Relaxed point defects in Mg3B2N4 (C222)

Each is one defect in a periodic cell, named by the atoms that it adds and removes. Nearby atoms may have rearranged, and its site needn't be the most stable one. Unless it was free, the lattice is the bulk crystal's, which may come from another functional.

Li in place of one Mg atom (B24LiMg35N48, charge -1), loosely relaxed in r2SCAN:
108
Lattice="0 9.1063 0 -8.2307 4.5532 0 0 0 21.06" pbc="T T T"
Mg -2.745 4.551 0.027
Mg -5.483 9.111 0.025
Mg -8.229 4.554 0.142
B -4.11 2.276 1.427
N -4.012 3.611 1.441
N -1.507 5.471 1.442
B -6.848 6.845 1.429
B -1.379 6.814 1.425
N -1.254 8.134 1.449
N -6.719 8.188 1.446
N -4.208 10.048 1.44
N -6.974 5.525 1.452
Mg -5.59 4.552 2.689
Mg -2.768 4.552 2.714
Mg -8.23 9.109 2.689
Mg -5.456 9.111 2.709
Mg -2.632 9.106 2.692
Li -8.228 13.657 2.701
N -1.267 0.965 3.948
N -6.956 12.693 3.947
B -1.372 2.288 3.972
N -1.479 3.634 3.96
N -4.037 5.497 3.961
B -4.116 6.834 3.974
N -4.196 8.171 3.962
N -6.742 10.024 3.958
B -6.85 11.37 3.97
Mg -8.228 13.656 5.266
Mg -2.741 4.556 5.373
Mg -5.487 9.107 5.382
B -4.111 2.278 6.795
N -3.853 3.583 6.828
N -7.102 5.519 6.778
N -1.623 5.523 6.833
B -6.857 6.826 6.775
B -1.373 6.831 6.774
N -6.607 8.133 6.834
N -1.128 8.137 6.777
N -4.368 10.08 6.83
Mg -5.489 4.553 7.574
Mg -8.228 9.108 7.603
Mg -2.739 9.103 7.577
Mg -8.23 13.657 8.206
Mg -2.743 4.556 8.277
Mg -5.484 9.105 8.274
N -1.594 0.96 9.08
B -1.365 2.272 9.115
N -1.138 3.585 9.107
N -4.358 5.519 9.095
B -4.115 6.828 9.119
N -3.873 8.138 9.095
N -7.088 10.075 9.109
B -6.862 11.388 9.117
N -6.633 12.699 9.08
Mg -5.499 4.552 10.5
Mg 0.001 4.553 10.513
Mg -2.729 9.106 10.5
B -4.116 2.276 11.92
N -4.36 3.585 11.947
B -6.861 6.826 11.927
B -1.368 6.831 11.929
N -3.872 10.073 11.946
N -6.625 5.516 11.954
N -1.132 5.521 11.955
N -7.096 8.137 11.953
N -1.604 8.141 11.956
Mg 0 0.001 12.782
Mg -2.745 4.551 12.76
Mg -5.486 9.107 12.763
Mg -5.488 4.552 13.426
Mg -8.229 9.104 13.429
Mg -2.742 9.108 13.425
N -1.622 3.582 14.234
N -3.866 5.52 14.234
N -4.36 8.135 14.233
N -6.61 10.081 14.235
N -1.127 0.967 14.254
B -1.374 2.274 14.273
B -4.113 6.828 14.261
B -6.858 11.388 14.273
N -7.105 12.696 14.255
Mg 0 0.003 15.699
Mg -2.745 4.552 15.672
Mg -5.485 9.105 15.665
N -4.016 3.609 17.114
N -6.966 5.495 17.139
N -1.474 5.496 17.11
B -6.857 6.829 17.108
B -1.368 6.831 17.108
N -6.749 8.164 17.11
N -1.259 8.165 17.14
N -4.22 10.045 17.114
B -4.118 11.38 17.097
Mg 0.001 0.003 18.417
Mg -2.742 4.549 18.362
Mg -5.489 4.55 18.424
Mg -8.228 9.104 18.406
Mg -5.488 9.108 18.369
Mg -2.737 9.113 18.423
N -1.262 0.946 19.636
B -1.374 2.276 19.641
N -1.492 3.61 19.598
N -3.986 5.499 19.597
B -4.111 6.83 19.625
N -4.236 8.16 19.599
N -6.739 10.054 19.597
B -6.856 11.387 19.639
N -6.968 12.718 19.633

Li in place of one Mg atom (B24LiMg35N48, charge +1), loosely relaxed in r2SCAN:
108
Lattice="0 9.1063 0 -8.2307 4.5532 0 0 0 21.06" pbc="T T T"
Mg -2.754 4.548 0.003
Li -2.651 9.107 0.004
N -6.786 4.94 0.661
B -6.684 6.323 0.781
N -6.61 7.596 1.176
N -3.931 3.322 1.327
B -1.549 6.57 1.435
N -1.692 7.887 1.382
B -4.062 11.097 1.38
N -1.446 5.231 1.492
N -4.207 9.764 1.46
Mg -0.04 8.767 2.102
Mg -5.417 4.169 2.556
Mg -0.011 4.247 2.624
Mg -5.44 8.573 2.592
Mg -2.71 4.216 2.673
Mg -2.738 8.825 2.891
N -7.021 12.376 3.474
N -1.039 0.705 3.615
B -6.857 11.046 3.587
N -6.707 9.714 3.682
B -1.243 2.014 3.8
N -1.43 3.332 3.918
N -4.039 5.144 3.852
B -4.134 6.476 3.943
N -4.233 7.814 3.984
Mg -8.115 13.414 5.12
Mg -5.503 8.895 5.338
Mg -2.686 4.308 5.397
N -7.013 5.327 6.57
N -1.105 8.009 6.615
B -6.827 6.649 6.654
B -1.347 6.695 6.665
N -4.344 9.908 6.696
B -4.093 11.217 6.747
N -3.829 3.414 6.837
N -1.591 5.385 6.761
N -6.624 7.963 6.794
Mg -5.443 4.44 7.598
Mg -8.211 8.976 7.625
Mg -2.71 8.965 7.563
Mg -8.201 13.554 8.094
Mg -5.461 8.986 8.241
Mg -2.723 4.455 8.297
N -1.549 0.872 8.979
N -7.056 10.001 9.033
B -1.322 2.185 9.082
N -1.109 3.502 9.139
N -4.346 5.453 9.062
B -4.084 6.761 9.112
N -3.83 8.072 9.107
B -6.841 11.319 9.074
N -6.632 12.638 9.065
Mg -5.539 4.554 10.529
Mg -8.204 9.108 10.53
Mg -2.683 9.107 10.53
B -4.085 2.345 11.947
N -1.11 5.605 11.922
N -4.348 3.653 11.996
N -6.633 5.576 11.994
B -6.843 6.894 11.986
B -1.324 6.922 11.979
N -7.059 8.212 12.028
N -3.83 10.141 11.954
N -1.552 8.234 12.083
Mg -2.726 4.653 12.764
Mg -5.462 9.227 12.82
Mg -8.203 4.66 12.963
Mg -8.213 9.238 13.437
Mg -5.444 4.665 13.46
Mg -2.713 9.248 13.498
N -3.832 5.692 14.223
N -1.594 3.72 14.297
B -4.096 6.996 14.314
N -6.625 10.251 14.266
N -1.103 1.097 14.444
B -1.347 2.411 14.394
N -4.347 8.304 14.365
B -6.83 11.565 14.404
N -7.017 12.887 14.487
Mg -2.689 4.796 15.66
Mg -5.504 9.321 15.72
Mg -8.116 4.8 15.943
B -4.138 2.629 17.117
N -1.435 5.772 17.139
N -4.235 10.398 17.077
N -4.044 3.961 17.206
B -1.247 7.09 17.258
N -1.044 8.399 17.444
N -6.702 8.502 17.382
B -6.853 7.17 17.475
N -7.018 5.84 17.589
Mg -2.736 9.393 18.17
Mg -2.714 4.887 18.383
Mg -0.019 4.852 18.428
Mg -5.416 4.936 18.509
Mg -5.438 9.644 18.481
Mg -0.045 0.341 18.956
B -1.553 2.537 19.628
N -1.452 3.876 19.567
N -4.201 8.442 19.598
N -1.692 1.219 19.685
N -3.925 5.779 19.736
B -4.057 7.109 19.68
N -6.615 10.627 19.885
B -6.69 11.9 20.28
N -6.788 4.177 20.399
Mg -5.559 9.112 21.051

Li in place of one Mg atom (B24LiMg35N48, atomic moments summing to 0.7 μB), loosely relaxed in r2SCAN:
108
Lattice="0 9.1063 0 -8.2307 4.5532 0 0 0 21.06" pbc="T T T"
Mg -5.46 9.128 0.007
Mg -8.227 4.551 0.112
B -4.108 2.281 1.428
N -4.021 3.616 1.444
N -1.513 5.468 1.449
B -1.379 6.803 1.442
B -6.853 6.856 1.445
N -4.194 10.052 1.444
N -6.982 5.531 1.481
N -1.248 8.127 1.479
N -6.721 8.191 1.454
Mg -5.566 4.547 2.693
Mg -2.79 4.558 2.714
Mg -0.001 4.557 2.678
Mg -5.433 9.105 2.703
Mg -2.661 9.11 2.695
Li -8.229 13.657 2.699
N -1.249 0.979 3.913
B -1.364 2.305 3.945
N -1.48 3.643 3.94
N -6.742 10.013 3.938
B -6.86 11.351 3.944
N -6.976 12.677 3.912
N -4.05 5.496 3.96
B -4.117 6.833 3.975
N -4.185 8.17 3.961
Mg -8.228 13.657 5.287
Mg -2.759 4.572 5.398
Mg -5.468 9.09 5.405
B -4.111 2.279 6.786
N -3.859 3.584 6.815
N -7.093 5.51 6.752
N -1.618 5.53 6.818
B -6.855 6.819 6.756
B -1.375 6.838 6.755
N -6.612 8.128 6.819
N -1.137 8.148 6.751
N -4.363 10.079 6.816
Mg -5.485 4.554 7.597
Mg -8.229 9.108 7.617
Mg -2.743 9.103 7.6
Mg -8.23 13.657 8.216
Mg -2.742 4.555 8.29
Mg -5.483 9.106 8.287
N -1.594 0.959 9.065
B -1.363 2.27 9.103
N -1.134 3.583 9.092
N -4.36 5.519 9.086
B -4.115 6.828 9.112
N -3.869 8.136 9.086
N -7.091 10.076 9.093
B -6.862 11.388 9.104
N -6.632 12.7 9.065
Mg -5.503 4.552 10.511
Mg -8.229 9.108 10.519
Mg -2.726 9.106 10.51
B -4.114 2.277 11.913
N -4.355 3.587 11.939
N -6.63 5.517 11.949
N -1.136 5.52 11.946
B -6.862 6.828 11.922
B -1.367 6.832 11.923
N -7.094 8.139 11.946
N -1.599 8.143 11.95
N -3.872 10.073 11.938
Mg -8.229 4.552 12.788
Mg -2.744 4.552 12.766
Mg -5.485 9.109 12.763
Mg -5.489 4.551 13.423
Mg -8.23 9.107 13.426
Mg -2.742 9.107 13.424
N -1.617 3.58 14.238
N -3.873 5.523 14.237
N -4.361 8.139 14.238
N -6.61 10.076 14.241
N -1.128 0.963 14.261
B -1.372 2.272 14.278
B -4.117 6.831 14.264
B -6.856 11.385 14.28
N -7.1 12.694 14.262
Mg -8.23 4.552 15.692
Mg -2.743 4.554 15.656
Mg -5.484 9.106 15.665
B -4.11 2.28 17.107
N -4.01 3.615 17.127
N -1.477 5.495 17.123
B -6.862 6.827 17.122
B -1.37 6.83 17.121
N -6.756 8.162 17.125
N -4.21 10.051 17.125
N -6.97 5.493 17.156
N -1.26 8.164 17.156
Mg -5.489 4.549 18.4
Mg -2.741 4.555 18.368
Mg 0 4.556 18.387
Mg -5.484 9.107 18.356
Mg -2.741 9.107 18.401
Mg -8.228 13.657 18.416
N -1.493 3.6 19.617
N -3.996 5.502 19.616
B -4.118 6.833 19.64
N -4.24 8.165 19.618
N -6.728 10.054 19.616
N -1.256 0.934 19.666
B -1.372 2.267 19.664
B -6.852 11.387 19.663
N -6.969 12.72 19.667
Mg -2.767 4.534 21.051
